Relaxed surfaces of Zr3TaN2 (Cmcm)

Miller indices refer to the conventional cell with roughly a = 7.7 Å, b = 7.4 Å, c = 6.5 Å. A slab's termination, or an adsorbate's site, needn't be the most stable one. Unless it was free, the lattice is the bulk crystal's, which may come from another functional.

A (111) slab (8 N, 4 Ta and 12 Zr atoms), relaxed in RPBE with the first 13 atoms held:
24
Lattice="5.3705 0 0 0.1889 8.4564 0 0 0 22.6103" pbc="T T F"
Zr 1.68 6.09 6.446
N 2.97 7.844 6.608
Zr 3.661 1.388 6.682
N 5.333 5.046 7.377
Ta 0.995 3.215 7.506
Ta 4.413 6.952 7.758
Zr 1.442 0.118 8.324
N 2.533 2.123 8.457
Zr 3.739 4.05 8.684
Zr 1.081 5.602 9.369
N 5.37 7.575 9.541
Zr 4.101 1.091 9.713
Zr 1.442 2.643 10.398
N 2.628 4.578 10.603
Zr 3.774 6.546 10.766
Ta 1.041 8.136 11.455
N 5.195 1.662 11.673
Ta 4.073 3.599 11.85
Zr 1.437 5.257 12.39
Zr 3.523 0.572 12.692
N 2.561 7.168 12.672
Zr 0.864 2.332 13.458
N 5.227 4.194 13.552
Zr 4.031 5.92 13.769

A (111) slab (8 N, 4 Ta and 12 Zr atoms), relaxed in RPBE with the first 13 atoms held:
24
Lattice="5.3705 0 0 0.1889 8.4564 0 0 0 22.6103" pbc="T T F"
Zr 4.051 5.914 6.351
N 5.247 4.188 6.556
Zr 0.852 2.305 6.66
Zr 3.521 0.573 7.426
N 2.566 7.176 7.447
Zr 1.462 5.25 7.716
Ta 4.147 3.586 8.287
N 5.182 1.644 8.496
Ta 1.035 8.157 8.704
Zr 3.739 6.575 9.352
N 2.649 4.571 9.486
Zr 1.442 2.643 9.713
Zr 4.101 1.091 10.398
N 5.4 7.586 10.514
Zr 1.092 5.605 10.707
Zr 3.674 4.093 11.579
N 2.56 2.093 11.727
Zr 1.384 0.113 11.864
Ta 4.415 6.955 12.331
Ta 0.966 3.196 12.613
N 5.338 5.053 12.745
Zr 3.696 1.366 13.451
N 2.982 7.824 13.496
Zr 1.697 6.047 13.651

A (111) slab with CO added as an adsorbate (1 C, 8 N, 1 O, 4 Ta and 12 Zr atoms), relaxed in RPBE with the first 13 atoms held:
26
Lattice="5.3705 0 0 0.1889 8.4564 0 0 0 22.6103" pbc="T T F"
Zr 4.051 5.914 6.351
N 5.247 4.188 6.556
Zr 0.852 2.305 6.66
Zr 3.521 0.573 7.426
N 2.566 7.176 7.447
Zr 1.462 5.25 7.716
Ta 4.147 3.586 8.287
N 5.182 1.644 8.496
Ta 1.035 8.157 8.704
Zr 3.739 6.575 9.352
N 2.649 4.571 9.486
Zr 1.442 2.643 9.713
Zr 4.101 1.091 10.398
N 5.386 7.59 10.539
Zr 1.068 5.619 10.686
Zr 3.681 4.099 11.539
N 2.539 2.047 11.656
Zr 1.366 0.1 11.894
Ta 4.416 6.953 12.355
Ta 1.03 3.177 12.716
N 5.336 5.061 12.712
N 2.948 7.828 13.482
Zr 3.518 1.545 13.581
Zr 1.736 5.974 13.665
C 2.332 3.431 14.252
O 3.212 3.086 15.146
